Relaxed point defects in ZnMg3O4 (Pm-3m)

Each is one defect in a periodic cell, named by the atoms that it adds and removes. Nearby atoms may have rearranged, and its site needn't be the most stable one. Unless it was free, the lattice is the bulk crystal's, which may come from another functional.

Mg in place of one O atom (Mg37O47Zn12, charge +4), loosely relaxed in r2SCAN:
96
Lattice="4.2227 8.4454 4.2227 4.2227 4.2227 -8.4454 -4.2227 8.4454 -4.2227" pbc="T T T"
O 0.278 12.629 -11.041
Mg 2.195 12.71 -10.376
O 2.081 8.516 -8.48
O 0.022 10.605 -8.517
O 2.072 16.848 -8.462
Zn 4.206 16.803 -8.453
O 4.066 18.79 -8.452
Zn 3.62 4.853 -8.435
Mg 2.105 10.574 -8.413
Zn 0.016 12.665 -8.367
O 2.084 12.65 -8.434
Zn 4.239 12.662 -8.422
Mg 2.108 14.786 -8.44
O 2.151 6.316 -6.412
Mg 4.284 6.414 -6.351
Mg 0.013 14.787 -6.358
O 2.095 14.769 -6.353
Mg 4.179 14.758 -6.355
Mg 2.107 16.881 -6.379
Mg 4.196 18.941 -6.396
Mg 0.012 6.377 -6.305
O -0.006 8.472 -6.321
Mg 2.152 8.481 -6.344
O 4.235 8.482 -6.349
Mg 6.339 8.482 -6.318
O -2.074 10.563 -6.321
Mg 0.022 10.575 -6.319
O 2.1 10.569 -6.328
Mg 4.209 10.571 -6.32
O 6.323 10.586 -6.334
Mg 6.228 12.643 -6.326
O 0.007 12.676 -6.298
Mg 2.105 12.665 -6.332
O 4.18 12.673 -6.337
O 6.349 14.724 -6.253
Mg 6.327 16.803 -6.332
O 4.237 16.853 -6.327
O 2.182 4.208 -4.277
Mg 2.195 6.33 -4.255
O 4.246 6.261 -4.292
Mg -3.182 7.515 -4.315
O 2.171 8.437 -4.255
Mg 2.093 14.791 -4.319
O 2.113 16.893 -4.269
Zn 4.205 16.948 -4.269
Mg 2.158 19.001 -4.278
O 0.176 6.389 -4.232
Zn 0.176 8.452 -4.237
Zn 4.238 8.454 -4.243
O -0.039 10.487 -4.231
Mg 2.127 10.543 -4.231
Mg 6.277 10.522 -4.223
O 4.198 10.569 -4.215
Mg -2.056 10.811 -4.226
O 6.123 12.64 -4.201
Zn 0.019 12.712 -4.218
O 2.086 12.699 -4.173
Zn 4.121 12.666 -4.215
O 4.115 14.815 -4.164
Mg 6.091 14.969 -4.216
O 0.054 14.847 -4.143
O -2.096 6.419 -2.388
Mg 2.189 16.973 -2.329
O 0.004 4.261 -2.191
O -0.014 8.441 -2.169
O -2.083 10.543 -2.164
Mg 0.049 2.154 -2.106
Mg 2.143 4.279 -2.118
Mg 0.084 6.366 -2.123
O 2.16 6.351 -2.115
Mg 2.144 8.43 -2.133
O 4.234 8.425 -2.14
Mg 0.007 10.537 -2.123
O 2.113 10.493 -2.126
Mg 4.209 10.509 -2.137
O 6.322 10.579 -2.117
Mg 2.086 12.522 -2.1
O 0.024 12.642 -2.139
Mg 6.21 12.656 -2.121
Mg -0.056 14.707 -2.089
O 4.151 12.695 -2.024
O 2.095 15.006 -1.678
Zn 4.225 8.424 -0.084
O 0.119 2.347 -0.024
Zn -0.001 4.343 -0.004
O 2.152 4.323 -0.008
O -0.026 6.373 -0.043
Mg 2.133 6.362 0.009
O 2.142 8.425 0.037
O 4.264 10.449 0.043
O -0.01 10.505 -0.009
Mg 2.114 10.457 0.01
O 2.133 12.433 0.013
Zn 4.377 12.464 0.002
Mg 2.609 14.22 0.045
O 4.418 8.453 2.512

Mg in place of one O atom (Mg37O47Zn12, charge +3, atomic moments summing to 0.5 μB), relaxed in r2SCAN:
96
Lattice="4.2227 8.4454 4.2227 4.2227 4.2227 -8.4454 -4.2227 8.4454 -4.2227" pbc="T T T"
O 0.163 12.645 -10.925
Mg 2.197 12.714 -10.415
O 2.092 8.511 -8.475
O 0.021 10.599 -8.509
Zn 4.215 16.826 -8.451
O 2.094 16.865 -8.456
Zn 3.608 4.826 -8.424
Mg 2.112 10.574 -8.432
Zn 0.017 12.672 -8.399
O 2.085 12.659 -8.446
O 4.22 14.739 -8.445
Mg 2.112 14.79 -8.439
O 4.175 18.852 -8.45
O 2.141 6.318 -6.408
O 0.012 8.464 -6.353
Mg 0.011 14.784 -6.351
Mg 2.11 16.88 -6.37
Mg 4.215 18.958 -6.387
Mg 0.013 6.353 -6.32
Mg 4.272 6.407 -6.335
Mg 2.131 8.48 -6.331
O 4.23 8.475 -6.338
Mg 6.343 8.469 -6.323
O -2.071 10.568 -6.343
Mg 0.029 10.581 -6.329
O 2.106 10.571 -6.335
Mg 4.21 10.565 -6.321
O 6.336 10.577 -6.329
Mg 6.246 12.641 -6.336
O 0.012 12.68 -6.313
Mg 2.105 12.669 -6.335
O 4.188 12.668 -6.344
O 6.352 14.73 -6.258
O 2.099 14.774 -6.345
Mg 4.185 14.759 -6.35
O 4.24 16.86 -6.332
O 2.18 4.211 -4.272
O 4.237 6.289 -4.275
Mg -3.112 7.662 -4.33
Mg 2.095 14.787 -4.271
O 2.107 16.895 -4.261
Zn 4.211 16.946 -4.27
Mg 2.154 19.004 -4.272
O 0.134 6.33 -4.235
Mg 2.167 6.34 -4.248
Zn 0.021 8.447 -4.231
O 2.112 8.433 -4.249
Zn 4.217 8.458 -4.237
O -0.006 10.534 -4.229
Mg 2.11 10.532 -4.228
Mg 6.305 10.516 -4.226
O 4.199 10.554 -4.22
Mg -2.049 10.731 -4.226
O 6.119 12.62 -4.212
Zn 0.014 12.692 -4.22
O 2.092 12.692 -4.188
Zn 4.123 12.657 -4.217
O 0.041 14.835 -4.163
O 4.135 14.809 -4.188
Mg 6.11 14.972 -4.218
O -2.089 6.378 -2.295
Mg 2.213 16.967 -2.306
O 0.015 4.245 -2.169
Mg 0.051 2.15 -2.113
Mg 2.147 4.26 -2.115
O 2.15 6.342 -2.113
Mg 0.072 6.353 -2.118
O 0.009 8.439 -2.124
Mg 2.127 8.432 -2.139
O 4.23 8.429 -2.142
Mg 0.016 10.545 -2.115
O 2.117 10.507 -2.119
Mg 4.212 10.521 -2.136
O -2.086 10.554 -2.139
O 6.333 10.566 -2.124
O 0.022 12.646 -2.125
Mg 2.096 12.561 -2.112
Mg 6.252 12.648 -2.111
O 4.178 12.672 -2.05
Mg -0.029 14.718 -2.094
O 2.104 14.891 -1.846
Zn 4.228 8.429 -0.077
O 0.097 2.321 -0.015
Zn 0.005 4.329 -0.003
O 2.146 4.29 -0.003
O -0.009 6.363 -0.027
Mg 2.137 6.351 0.007
Zn 0.016 8.439 0.017
O 2.152 8.428 0.038
Mg 2.119 10.471 0.007
O 4.263 10.47 0.034
O 2.141 12.455 0.015
Zn 4.359 12.514 -0.001
Mg 2.513 14.274 0.033
Mg 2.118 12.598 2.118
O 4.376 8.446 2.464

Mg in place of one O atom (Mg37O47Zn12, charge +1, atomic moments summing to 0.7 μB), loosely relaxed in r2SCAN:
96
Lattice="4.2227 8.4454 4.2227 4.2227 4.2227 -8.4454 -4.2227 8.4454 -4.2227" pbc="T T T"
Mg 0.03 10.562 -10.58
O 2.095 14.783 -10.551
Mg 2.143 8.374 -10.518
Mg 2.104 12.673 -10.473
O -0.028 12.686 -10.377
Zn 0.068 8.472 -8.539
O 0.009 10.552 -8.452
O 2.127 16.899 -8.456
Mg 2.025 6.428 -8.434
O 4.194 6.529 -8.423
O 2.112 8.473 -8.447
Zn 4.224 8.525 -8.431
Mg 2.117 10.564 -8.432
Zn -0.003 12.678 -8.374
O 2.119 12.662 -8.422
Mg 2.121 14.776 -8.43
Zn 3.871 4.664 -8.018
Mg -1.883 8.594 -6.71
O 0.058 8.458 -6.418
O -2.087 10.562 -6.355
O 2.128 14.768 -6.352
Mg 4.228 14.756 -6.353
Mg 2.13 16.889 -6.389
O 4.264 16.876 -6.366
O 2.123 6.33 -6.338
Mg 0.008 6.353 -6.315
Mg 2.104 8.466 -6.301
O 4.23 8.489 -6.303
Mg 6.332 8.451 -6.323
Mg 0.042 10.576 -6.324
O 2.122 10.571 -6.329
Mg 4.231 10.575 -6.313
O 0.009 12.671 -6.331
Mg 2.129 12.665 -6.331
O 4.24 12.667 -6.33
O 6.36 14.747 -6.304
Mg 2.025 4.23 -6.246
Mg 4.233 6.449 -6.221
O 2.161 16.9 -4.37
Mg 2.145 2.151 -4.295
O 0.027 14.761 -4.253
Mg 2.123 14.769 -4.282
O 2.112 4.218 -4.201
O 0.059 6.249 -4.212
Mg 2.103 6.367 -4.204
O 4.228 6.365 -4.192
Zn -0.401 8.421 -4.245
O 2.092 8.44 -4.23
Zn 4.2 8.478 -4.206
Mg 2.086 10.512 -4.224
Mg -2.122 10.638 -4.211
O -0.013 10.565 -4.231
O 4.229 10.569 -4.219
Mg 6.357 10.566 -4.225
Zn 0.012 12.642 -4.246
O 2.118 12.676 -4.209
Zn 4.19 12.667 -4.215
O 6.26 12.693 -4.196
O 4.199 14.795 -4.217
Mg 2.085 8.443 -2.153
Mg -0.048 14.654 -2.234
Mg 0.029 2.09 -2.106
O 0.009 4.218 -2.115
Mg 2.116 4.239 -2.107
O -2.086 6.306 -2.11
Mg 0.04 6.348 -2.091
O 2.121 6.338 -2.101
Mg 4.23 6.344 -2.119
O -0.014 8.433 -2.09
O 4.23 8.449 -2.125
Mg -0.003 10.521 -2.128
O 2.11 10.532 -2.122
Mg 4.214 10.539 -2.134
O 6.357 10.583 -2.144
O 0.016 12.631 -2.131
Mg 2.116 12.602 -2.123
O 4.196 12.673 -2.091
O 2.097 14.859 -2.036
Mg 1.141 16.174 -0.712
Zn 4.233 8.44 -0.062
O 2.129 4.252 0.005
O 0.012 6.34 0.011
Mg 2.118 6.348 -0.015
Zn 0.012 8.437 0.01
O 2.129 8.435 0.005
O 0.006 10.534 -0.007
Mg 2.128 10.501 -0.007
O 4.265 10.531 -0.015
O 2.149 12.523 0.007
Zn 0.009 12.611 -0.015
Zn 4.283 12.58 0.026
O 0.113 14.667 -0.036
Mg 2.342 14.406 0.141
O 4.344 8.407 1.993
O 2.143 6.346 2.118
Mg 2.14 8.442 2.12

Zn in place of one O atom (Mg36O47Zn13, charge +4), loosely relaxed in r2SCAN:
96
Lattice="4.2227 8.4454 4.2227 4.2227 4.2227 -8.4454 -4.2227 8.4454 -4.2227" pbc="T T T"
Mg 0.017 10.543 -10.552
O 0.067 12.661 -10.53
Mg 2.14 12.665 -10.352
O 2.135 16.899 -8.469
O 2.122 8.456 -8.446
Zn 4.226 8.512 -8.44
O 0.006 10.552 -8.448
Mg 2.123 10.558 -8.415
Zn 0.004 12.675 -8.388
O 2.107 12.656 -8.394
Zn 4.236 12.66 -8.41
Mg 2.116 14.773 -8.424
Zn 3.79 4.603 -8.095
O 2.135 6.318 -6.354
O 2.119 14.777 -6.359
Mg 4.21 14.757 -6.353
Mg 2.121 16.896 -6.394
O 4.259 16.886 -6.38
Mg 0.023 6.353 -6.315
O 0.017 8.461 -6.3
Mg 2.138 8.466 -6.332
O 4.234 8.463 -6.338
Mg 6.32 8.456 -6.322
O -2.085 10.535 -6.31
Mg 0.048 10.593 -6.326
O 2.114 10.562 -6.32
Mg 4.219 10.573 -6.318
O 6.347 10.574 -6.32
O 0.001 12.671 -6.314
Mg 2.119 12.669 -6.325
O 4.214 12.672 -6.314
Mg 6.289 12.667 -6.332
O 6.348 14.746 -6.295
Mg 6.35 16.806 -6.296
Mg 4.25 6.422 -6.249
O 2.145 16.907 -4.365
Mg 2.114 14.789 -4.324
Zn 4.282 16.913 -4.326
O 2.123 4.224 -4.218
Mg 2.141 6.337 -4.208
O 4.236 6.329 -4.222
O 0.025 6.361 -4.211
Zn 0.128 8.443 -4.227
O 2.132 8.435 -4.236
Zn 4.229 8.464 -4.22
O -0.048 10.502 -4.225
Mg 2.127 10.545 -4.228
O 4.214 10.566 -4.218
Mg 6.289 10.556 -4.22
Mg -2.081 10.772 -4.221
Zn 0.022 12.671 -4.249
O 2.09 12.696 -4.179
Zn 4.156 12.667 -4.214
O 6.227 12.682 -4.208
O 0.034 14.81 -4.224
O 4.172 14.818 -4.189
Mg 6.208 14.863 -4.221
Mg 2.334 17.053 -2.51
O -0.049 8.434 -2.175
O -2.115 10.512 -2.16
Mg -0.108 14.642 -2.244
Mg 0.018 2.129 -2.121
O 0.004 4.227 -2.12
Mg 2.127 4.258 -2.114
Mg 0.049 6.347 -2.079
O 2.123 6.345 -2.11
Mg 4.233 6.345 -2.125
O -2.085 6.351 -2.15
Mg 2.131 8.436 -2.122
O 4.234 8.445 -2.144
Mg -0.001 10.528 -2.115
O 2.104 10.51 -2.13
Mg 4.212 10.53 -2.132
O 6.351 10.595 -2.143
O 0.013 12.648 -2.114
Mg 2.105 12.552 -2.106
O 4.17 12.693 -2.07
Mg 6.217 12.667 -2.038
O 2.112 14.949 -1.933
Zn 1.108 16.118 -0.742
Zn 4.23 8.445 -0.081
Mg 6.356 10.594 -0.082
O 0.069 2.169 -0.004
O 2.131 4.293 0.006
O 0.001 6.356 0.001
Mg 2.106 6.362 -0.015
O 2.132 8.435 0.01
O -0.007 10.51 -0.015
Mg 2.115 10.49 -0.003
O 4.256 10.51 0.002
O 2.13 12.511 0.007
Zn -0.001 12.58 -0.007
Zn 4.284 12.56 0.018
O 0.056 14.755 0.018
Mg 2.352 14.36 0.153
O 4.294 8.477 2.129

Zn in place of one O atom (Mg36O47Zn13, charge -2, atomic moments summing to 1.2 μB), loosely relaxed in r2SCAN:
96
Lattice="4.2227 8.4454 4.2227 4.2227 4.2227 -8.4454 -4.2227 8.4454 -4.2227" pbc="T T T"
Mg 0.029 10.578 -10.58
Mg 2.131 8.406 -10.535
O 2.115 10.467 -10.475
O 2.107 14.87 -10.46
O -0.07 12.678 -10.384
Mg 2.107 12.669 -10.346
Zn 4.201 8.503 -8.456
Zn 4.202 16.833 -8.457
Mg 2.116 6.357 -8.439
O 4.158 6.508 -8.436
O 2.111 8.447 -8.45
Mg 2.096 10.527 -8.417
O 4.218 10.547 -8.415
O 0.001 10.556 -8.448
Zn -0.026 12.658 -8.39
O 2.109 12.672 -8.363
Zn 4.24 12.665 -8.394
Mg 2.096 14.806 -8.412
O 4.218 14.794 -8.42
O 2.064 16.891 -8.415
O 4.151 18.816 -8.44
O 0.074 8.433 -6.509
Mg 2.117 8.437 -6.362
O -2.112 10.644 -6.42
Mg 2.123 16.9 -6.351
Mg 2.109 4.232 -6.311
Mg -0.015 6.342 -6.325
O 2.113 6.335 -6.337
Mg 4.24 6.324 -6.348
O 4.213 8.471 -6.3
Mg 6.337 8.479 -6.301
Mg -0.027 10.534 -6.314
O 2.119 10.556 -6.331
Mg 4.224 10.555 -6.324
O 6.33 10.562 -6.325
O -0.004 12.695 -6.348
Mg 2.103 12.66 -6.323
O 4.241 12.662 -6.329
O 2.113 14.78 -6.337
Mg 4.233 14.773 -6.332
O 4.228 16.863 -6.324
Mg 2.129 2.14 -4.256
O 2.16 12.667 -4.259
O 0.007 14.765 -4.254
Mg 2.129 14.752 -4.262
O 4.243 14.751 -4.252
O 2.117 16.886 -4.311
Zn 4.255 16.898 -4.279
O 2.114 4.219 -4.223
O 0.067 6.16 -4.237
Mg 2.111 6.309 -4.235
O 4.205 6.363 -4.199
Zn -2.111 8.443 -4.224
Zn 0.07 8.438 -4.247
O 2.083 8.449 -4.226
Zn 4.21 8.442 -4.231
Mg 6.337 10.537 -4.214
Mg 2.109 10.576 -4.236
O 4.223 10.557 -4.225
O 0.073 10.744 -4.234
Mg -2.114 10.774 -4.22
Zn 0.019 12.729 -4.217
Zn 4.236 12.675 -4.219
O 6.365 12.663 -4.224
Zn 8.379 12.674 -4.201
Mg 2.118 16.888 -2.328
Mg 2.11 12.632 -2.151
O 4.234 12.641 -2.15
O 2.118 14.687 -2.213
Mg 0.028 2.085 -2.087
O 0 4.223 -2.115
Mg 2.093 4.259 -2.14
O 2.113 6.348 -2.115
Mg 4.216 6.34 -2.12
Mg -0.026 6.36 -2.141
Mg 2.091 8.447 -2.098
O 4.207 8.45 -2.122
Mg -0.028 10.533 -2.144
O 2.118 10.549 -2.125
Mg 4.223 10.558 -2.127
O 6.328 10.559 -2.119
O 0.001 12.668 -2.114
Mg 0.03 14.803 -2.085
O 0.051 8.449 -1.934
Zn 4.21 8.448 -0.058
O 2.108 4.31 0.002
Mg 2.108 6.356 0
O 2.113 8.446 -0.003
Mg 2.116 10.535 -0.005
O 4.23 10.566 -0.036
O 2.116 12.582 -0.009
Zn 4.245 12.612 0.004
Mg 2.115 14.563 -0.008
O 4.174 8.441 1.928
Mg 2.135 8.442 2.093
O 2.112 10.54 2.11

Zn in place of one O atom (Mg36O47Zn13, charge -4), relaxed in r2SCAN:
96
Lattice="4.2227 8.4454 4.2227 4.2227 4.2227 -8.4454 -4.2227 8.4454 -4.2227" pbc="T T T"
O -0.19 12.484 -10.545
Mg 2.117 12.501 -10.549
Zn 0.011 8.443 -8.45
O 2.094 8.428 -8.455
O -0.009 10.533 -8.457
Zn 0.083 12.738 -8.521
Mg 2.138 10.495 -8.422
O 2.11 12.494 -8.284
Mg 2.061 14.783 -8.293
O 2.105 17.073 -8.257
O 0.007 8.442 -6.371
O -2.102 10.554 -6.383
Mg 0.047 10.581 -6.404
Mg 4.2 10.611 -6.361
O 2.064 6.331 -6.327
Mg 4.066 6.32 -6.276
Mg 0.003 6.357 -6.324
Mg 2.065 8.476 -6.314
O 4.059 8.611 -6.334
O 2.122 10.554 -6.345
Mg 2.09 12.631 -6.289
O 0.001 12.666 -6.338
O 4.231 12.679 -6.319
O 2.105 14.777 -6.29
Mg 4.239 14.776 -6.316
Mg 2.093 16.911 -6.282
O 4.221 16.879 -6.313
Mg 4.185 18.94 -6.345
O -2.097 8.261 -4.417
Mg -2.049 10.545 -4.381
O 0.19 10.553 -4.416
Zn 4.301 8.367 -4.313
Mg 2.179 10.527 -4.27
Mg 2.124 2.135 -4.222
Zn -0.002 4.219 -4.214
O 2.078 4.22 -4.218
O -0.009 6.309 -4.233
Mg 2.043 6.359 -4.179
O 2.109 8.442 -4.225
O 4.234 10.575 -4.215
Mg 6.346 10.616 -4.185
Zn -0.085 12.591 -4.151
O 2.145 12.665 -4.23
Zn 4.227 12.661 -4.233
O 6.312 12.675 -4.221
Mg 2.102 14.749 -4.228
O 0.012 14.797 -4.216
O 4.224 14.776 -4.226
Mg 6.313 14.777 -4.24
O 2.112 16.888 -4.225
Zn -4.126 8.514 -4.129
Zn -0.074 8.514 -4.143
O 4.03 6.329 -4.035
Mg 2.134 4.254 -2.16
Mg 0.154 10.563 -2.167
O 2.174 14.777 -2.175
Mg 2.132 16.866 -2.168
O -0.006 4.206 -2.13
O -2.114 6.273 -2.116
Mg 0.025 6.275 -2.087
O 2.101 6.333 -2.104
O 0.162 8.277 -2.115
Mg 2.159 8.41 -2.136
O 4.218 8.442 -2.078
Mg 4.222 10.526 -2.124
Zn -2.114 10.558 -2.115
O 2.159 10.554 -2.121
O 6.274 10.555 -2.051
Mg 6.28 12.642 -2.093
Mg 2.165 12.688 -2.132
O 4.223 12.665 -2.114
O 0.189 12.849 -2.124
Mg 0.042 14.839 -2.102
Mg 4.179 6.306 -2.048
O 2.116 4.393 -0.167
O -0.13 2.101 -0.131
Zn -0.078 8.51 -0.08
Zn -0.091 12.601 -0.093
O 0.001 6.332 -0.001
Mg 2.087 6.392 -0.027
Zn 4.215 8.439 0.002
O 2.13 8.457 0.006
Mg 2.132 10.554 0.014
O 4.223 10.553 -0.001
O 2.135 12.657 -0.004
Mg 2.103 14.718 -0.04
O 0.003 14.777 -0.001
Zn 0.083 4.146 0.081
O 0.126 10.561 0.124
Mg 2.117 4.388 2.101
O 2.118 6.392 2.113
Mg 2.114 8.464 2.111
O 4.228 8.453 2.085
O 2.112 10.554 2.109
Mg 4.208 10.554 2.089
Mg 2.112 12.645 2.109

Zn in place of one O atom (Mg36O47Zn13, charge +1, atomic moments summing to 0.8 μB), loosely relaxed in r2SCAN:
96
Lattice="4.2227 8.4454 4.2227 4.2227 4.2227 -8.4454 -4.2227 8.4454 -4.2227" pbc="T T T"
Mg 0.01 10.563 -10.572
O 0.013 12.67 -10.499
Mg 2.126 12.664 -10.278
O 2.109 8.455 -8.451
Zn 4.201 16.85 -8.456
Mg 2.099 6.356 -8.442
O 4.218 6.416 -8.443
Zn 4.197 8.495 -8.445
Mg 2.101 10.536 -8.405
O 0.001 10.555 -8.448
O 4.205 10.565 -8.436
Zn -0.023 12.663 -8.403
O 2.104 12.663 -8.356
Zn 4.247 12.668 -8.404
Mg 2.104 14.798 -8.405
O 4.207 14.772 -8.443
O 2.102 16.885 -8.445
O -0.011 8.442 -6.397
Mg 2.122 8.439 -6.352
Mg 2.118 16.895 -6.355
O 4.242 16.886 -6.351
Mg 2.103 4.227 -6.32
O 2.113 6.333 -6.337
Mg 4.228 6.333 -6.338
O 4.229 8.452 -6.324
Mg 6.336 8.49 -6.306
O -2.113 10.543 -6.315
Mg -0.008 10.55 -6.323
O 2.105 10.543 -6.32
Mg 4.222 10.561 -6.324
O 6.338 10.574 -6.319
O -0.018 12.672 -6.323
Mg 2.107 12.662 -6.319
O 4.229 12.666 -6.323
O 2.112 14.778 -6.336
Mg 4.224 14.774 -6.334
O 6.339 14.762 -6.328
Mg 6.343 16.845 -6.319
Mg 2.122 14.761 -4.267
O 2.122 16.895 -4.317
Zn 4.253 16.892 -4.27
O 2.117 4.212 -4.221
O 0.006 6.252 -4.23
Mg 2.127 6.31 -4.231
O 4.227 6.337 -4.224
Zn -2.11 8.444 -4.223
Zn 0.149 8.433 -4.215
O 2.109 8.439 -4.231
Zn 4.223 8.443 -4.226
Mg 6.325 10.542 -4.219
O -0.005 10.624 -4.222
Mg 2.122 10.57 -4.232
O 4.223 10.556 -4.225
Mg -2.117 10.841 -4.219
Zn 0.024 12.714 -4.222
O 2.123 12.673 -4.228
Zn 4.224 12.67 -4.223
O 6.339 12.674 -4.22
Zn 8.299 12.679 -4.235
O 0.018 14.79 -4.231
O 4.221 14.775 -4.227
Mg 2.099 16.894 -2.394
O 0.001 4.222 -2.113
Mg 2.104 4.267 -2.132
O -2.108 6.346 -2.135
Mg -0.003 6.341 -2.118
Mg 4.223 6.339 -2.117
O 2.108 6.351 -2.123
Mg 2.118 8.444 -2.099
O 4.218 8.447 -2.127
O -2.11 10.541 -2.126
Mg -0.004 10.547 -2.118
O 2.109 10.539 -2.132
Mg 4.226 10.552 -2.127
O 6.342 10.569 -2.131
Mg 2.111 12.624 -2.145
O 0.001 12.668 -2.116
O 4.218 12.66 -2.125
Mg 0.006 14.79 -2.111
O 2.113 14.796 -2.101
Mg 4.22 14.779 -2.112
O 0.007 8.443 -2.034
O 2.108 4.321 0.005
Mg 2.112 6.359 0.003
O 2.112 8.445 -0.003
Zn 4.201 8.448 -0.048
Mg 2.112 10.531 -0.008
O 4.242 10.55 -0.014
Mg 6.346 10.577 -0.046
O 2.116 12.568 -0.01
Zn 4.249 12.62 -0.004
Mg 2.119 14.493 -0.009
O 0.007 14.714 -0.006
O 4.217 8.447 2.029
Mg 2.106 8.446 2.093
Mg 4.227 10.549 2.113

Zn in place of one O atom (Mg36O47Zn13, charge +3, atomic moments summing to 0.7 μB), loosely relaxed in r2SCAN:
96
Lattice="4.2227 8.4454 4.2227 4.2227 4.2227 -8.4454 -4.2227 8.4454 -4.2227" pbc="T T T"
Mg 0.021 10.555 -10.565
O 0.026 12.675 -10.534
Mg 2.125 12.663 -10.398
O 0.003 10.553 -8.457
O 2.144 16.906 -8.465
O 2.121 8.447 -8.441
Zn 4.23 8.488 -8.432
Mg 2.121 10.553 -8.419
Zn 0.003 12.681 -8.407
O 2.103 12.655 -8.413
Zn 4.229 12.653 -8.423
Mg 2.111 14.773 -8.439
Zn 3.807 4.505 -8.174
O 2.114 14.776 -6.361
Mg 4.208 14.755 -6.354
Mg 2.118 16.895 -6.398
O 4.258 16.889 -6.388
Mg 0.006 6.348 -6.319
O 2.115 6.324 -6.347
Mg 4.239 6.398 -6.274
O 0.01 8.463 -6.33
Mg 2.124 8.461 -6.328
O 4.233 8.461 -6.333
Mg 6.336 8.466 -6.32
O -2.084 10.554 -6.341
Mg 0.037 10.595 -6.331
O 2.107 10.562 -6.321
Mg 4.214 10.568 -6.321
O 0.001 12.678 -6.319
Mg 2.112 12.669 -6.332
O 4.209 12.667 -6.321
Mg 6.29 12.665 -6.335
O 6.348 14.739 -6.296
Mg 6.355 16.802 -6.288
Zn -2.842 7.824 -4.836
O 2.138 16.908 -4.379
Mg 2.109 14.783 -4.303
Zn 4.284 16.912 -4.325
O 2.116 4.227 -4.22
O 0.012 6.333 -4.207
Mg 2.126 6.342 -4.214
O 4.229 6.34 -4.224
Zn 0.062 8.438 -4.233
O 2.102 8.435 -4.236
Zn 4.218 8.46 -4.229
O -0.045 10.519 -4.226
Mg 2.108 10.54 -4.225
O 4.206 10.559 -4.223
Mg 6.29 10.554 -4.228
Mg -2.095 10.725 -4.223
Zn 0.005 12.688 -4.23
O 2.086 12.687 -4.191
Zn 4.152 12.666 -4.214
O 6.208 12.675 -4.213
O 0.031 14.816 -4.207
O 4.177 14.814 -4.206
Mg 6.231 14.846 -4.212
Mg 2.312 17.054 -2.527
O -0.044 8.428 -2.158
O 6.348 10.594 -2.155
Mg -0.035 14.734 -2.158
Mg 0.022 2.109 -2.109
O 0.006 4.213 -2.112
Mg 2.125 4.247 -2.111
O -2.084 6.321 -2.115
Mg 0.041 6.336 -2.076
O 2.121 6.337 -2.108
Mg 4.229 6.346 -2.125
Mg 2.115 8.43 -2.129
O 4.225 8.445 -2.149
O -2.113 10.527 -2.148
Mg -0.005 10.531 -2.116
O 2.099 10.513 -2.124
Mg 4.206 10.532 -2.136
Mg 2.102 12.574 -2.113
O 0.017 12.672 -2.101
O 4.174 12.678 -2.073
Mg 6.233 12.678 -2.047
O 2.121 14.903 -1.981
Zn 4.227 8.442 -0.076
Mg 6.357 10.603 -0.091
O 0.029 2.147 0.012
O 2.126 4.275 0.01
O 0.008 6.345 0.009
Mg 2.122 6.357 0
O 2.135 8.436 0.014
O -0.008 10.509 -0.014
Mg 2.112 10.491 -0.001
O 4.254 10.506 0.002
O 2.126 12.506 0.01
Zn -0.003 12.595 -0.012
Zn 4.278 12.568 0.022
O 0.122 14.851 0.002
Mg 2.314 14.356 0.163
O 2.134 6.359 2.13
O 4.343 8.455 2.196
